Relaxed point defects in AlTaO4 (Pbcn)

Each is one defect in a periodic cell, named by the atoms that it adds and removes. Nearby atoms may have rearranged, and its site needn't be the most stable one. Unless it was free, the lattice is the bulk crystal's, which may come from another functional.

One interstitial H atom (Al8HO32Ta8, net moment 0.5 μB), relaxed in r2SCAN with the lattice free:
49
Lattice="0.0019 11.2885 -4.7818 4.4541 -11.2937 9.5493 0.0419 22.574 -19.1343" pbc="T T T"
O 1.06 24.671 -18.751
O 1.243 27.563 -18.781
Ta 0.045 26.307 -17.941
O 1.083 23.21 -16.383
O 1.145 20.456 -16.318
Ta 0.066 18.804 -15.537
Al 0.077 21.838 -15.546
H 2.527 20.454 -15.432
O 1.07 21.892 -13.965
O 1.267 19.049 -13.94
Al 2.3 17.638 -13.18
Ta 2.187 20.65 -12.98
O 3.281 19.046 -12.361
O 3.331 16.27 -12.345
O 1.272 14.81 -11.582
O 1.253 17.535 -11.615
Ta 2.264 13.189 -10.785
Al 2.296 16.174 -10.771
O 3.286 14.804 -9.97
O 3.451 11.933 -9.946
O 1.037 13.387 -9.194
O 1.221 16.271 -9.217
Al 0.026 12.01 -8.383
Al 4.486 12.01 -8.384
Ta 0.027 15.012 -8.375
O 3.48 10.607 -7.553
O 3.483 13.387 -7.574
O 1.057 11.919 -6.816
O 0.982 9.189 -6.692
Ta 0.044 7.447 -6.034
O 3.295 6.273 -5.162
O 3.484 9.164 -5.232
O 1.214 7.752 -4.422
O 0.994 10.613 -4.425
Ta 2.253 9.373 -3.689
Al 2.248 6.353 -3.607
O 3.304 4.989 -2.769
O 3.264 7.755 -2.806
O 1.243 3.516 -2.017
O 1.215 6.281 -2.04
Ta 2.255 1.892 -1.198
Al 2.24 4.889 -1.215
O 3.445 0.618 -0.394
O 3.252 3.516 -0.406
O 3.424 -0.666 1.991
O 3.464 2.095 1.983
Al 4.431 -0.682 3.565
O 3.302 -2.09 4.287
O 3.278 -5.015 4.399
